Relaxed structures from a DFT study of gaseous TiCp(OMe)3; name: (cyclopentadienyl)trimethoxotitanium

They can include metastable forms and fragments. An ion may have rearranged or come apart. Learned potentials proposed many of the starting structures.

The neutral form of TiCp(OMe)3 (8 C, 14 H, 3 O and 1 Ti atoms, singlet), relaxed in ωB97X-D3(BJ):
26
pbc="F F F"
Ti 0.345 -0.102 -0.281
C -1.325 -0.302 1.381
C -1.496 -1.381 0.483
C -1.838 -0.848 -0.782
C -1.917 0.566 -0.655
C -1.6 0.902 0.676
H -1.015 -0.378 2.424
H -1.321 -2.433 0.704
H -1.989 -1.422 -1.697
H -2.136 1.27 -1.458
H -1.534 1.91 1.081
C 0.139 0.612 -3.257
O 0.664 0.283 -2.008
H 0.037 1.707 -3.365
H -0.855 0.153 -3.415
H 0.811 0.25 -4.054
C 1.253 2.043 1.717
O 1.279 1.1 0.69
H 0.587 1.73 2.543
H 0.904 3.024 1.345
H 2.267 2.178 2.131
C 1.76 -2.187 1.199
O 1.301 -1.62 0.005
H 2.482 -2.993 0.977
H 2.266 -1.433 1.831
H 0.93 -2.626 1.786

The cation of TiCp(OMe)3 (8 C, 14 H, 3 O and 1 Ti atoms, charge +1, doublet), relaxed in ωB97X-D3(BJ):
26
pbc="F F F"
Ti -0.005 -0.191 0.139
C -0.065 2.198 1.178
C -1.316 1.534 1.168
C -1.83 1.654 -0.152
C -0.826 2.32 -0.984
C 0.236 2.649 -0.186
H 0.567 2.364 2.053
H -1.851 1.151 2.037
H -2.812 1.317 -0.49
H -0.926 2.505 -2.054
H 1.159 3.144 -0.488
C -1.019 -2.698 1.541
O -0.417 -1.438 1.281
H -0.254 -3.39 1.924
H -1.805 -2.571 2.3
H -1.457 -3.103 0.616
C 2.926 -0.491 0.799
O 1.736 0.036 0.232
H 3.511 0.335 1.234
H 3.52 -0.975 0.01
H 2.682 -1.223 1.585
C -0.339 -1.041 -2.807
O -0.542 -0.721 -1.443
H -0.75 -2.04 -3.012
H 0.736 -1.026 -3.044
H -0.86 -0.3 -3.434

The anion of TiCp(OMe)3 (8 C, 14 H, 3 O and 1 Ti atoms, charge -1, doublet), relaxed in ωB97X-D3(BJ):
26
pbc="F F F"
Ti 0.015 0.255 -0.008
C -2.3 1.358 -0.205
C -2.309 0.335 0.786
C -2.085 -0.908 0.144
C -1.907 -0.651 -1.241
C -2.053 0.746 -1.452
H -2.4 2.429 -0.02
H -2.439 0.487 1.859
H -2 -1.881 0.631
H -1.669 -1.394 -2.004
H -1.909 1.263 -2.402
C 1.285 -0.103 -2.631
O 0.988 0.751 -1.581
H 2.167 0.259 -3.205
H 0.444 -0.184 -3.357
H 1.516 -1.138 -2.294
C 0.557 0.94 2.806
O 0.492 1.352 1.484
H 1.339 1.501 3.363
H 0.793 -0.142 2.91
H -0.403 1.112 3.346
C 2.404 -1.275 0.617
O 1.024 -1.324 0.448
H 2.924 -0.847 -0.267
H 2.702 -0.65 1.487
H 2.824 -2.291 0.787
